Relaxed point defects in YVO4 (I41/a)

Each is one defect in a periodic cell, named by the atoms that it adds and removes. Nearby atoms may have rearranged, and its site needn't be the most stable one. Unless it was free, the lattice is the bulk crystal's, which may come from another functional.

One interstitial O atom (O49V12Y12), relaxed in r2SCAN with the lattice free:
73
Lattice="2.5003 7.5321 -5.6095 2.5123 7.5358 5.6197 15.122 15.0398 0.0211" pbc="T T T"
Y 7.556 13.78 -4.206
V 10.066 16.296 -4.214
Y 12.599 18.8 -4.195
O 15.801 22.621 -3.36
O 4.292 9.996 -3.299
O 5.713 12.573 -3.344
O 9.337 15.02 -3.313
O 10.802 17.566 -3.309
O 14.38 20.075 -3.268
O 1.839 4.901 -2.299
O 3.196 7.526 -2.261
O 6.819 10.009 -2.303
O 8.253 12.548 -2.305
O 11.85 15.002 -2.305
O 13.285 17.595 -2.268
V 2.587 6.18 -1.426
Y 5.045 8.768 -1.38
V 7.525 11.289 -1.392
Y 10.055 13.783 -1.397
V 7.531 16.287 -1.388
V 12.589 16.28 -1.402
Y 10.073 18.764 -1.421
Y 15.092 18.804 -1.393
V 17.613 26.326 -1.39
O 15.94 21.897 -0.857
O 3.916 5.508 -0.572
O 1.219 1.953 -0.532
O 6.284 6.986 -0.5
O 3.769 10.548 -0.524
O 8.818 10.583 -0.491
O 6.242 12.02 -0.51
O 11.321 11.978 -0.497
O 8.817 15.568 -0.483
O 13.839 15.553 -0.47
O 11.302 16.989 -0.5
O 13.75 20.538 -0.448
O 16.982 21.957 0.151
O 6.319 9.519 0.476
O 8.816 13.056 0.504
O 6.25 14.526 0.522
O 11.28 14.487 0.5
O 8.787 18.082 0.497
O 13.86 18.058 0.512
O 11.289 19.514 0.494
O 16.323 19.476 0.513
O 13.854 23.109 0.514
O 16.33 24.5 0.49
O 18.881 28.1 0.524
O 3.93 8.113 0.626
V 2.498 3.739 1.39
Y 5.007 11.253 1.392
V 7.538 13.784 1.399
V 12.588 13.794 1.387
Y 10.045 16.284 1.403
Y 15.112 16.294 1.404
V 12.58 18.813 1.382
Y 15.076 21.305 1.44
V 17.631 23.808 1.42
O 6.798 12.516 2.294
O 8.246 15.054 2.326
O 11.829 17.551 2.286
O 13.295 20.075 2.315
O 18.292 25.14 2.298
O 16.906 22.67 2.482
O 4.33 7.464 3.341
O 5.755 10.001 3.281
O 9.319 12.517 3.287
O 10.796 15.062 3.321
O 14.378 17.537 3.298
O 15.83 20.075 3.319
Y 2.505 6.277 4.222
V 10.052 13.777 4.21
Y 12.517 16.404 4.166
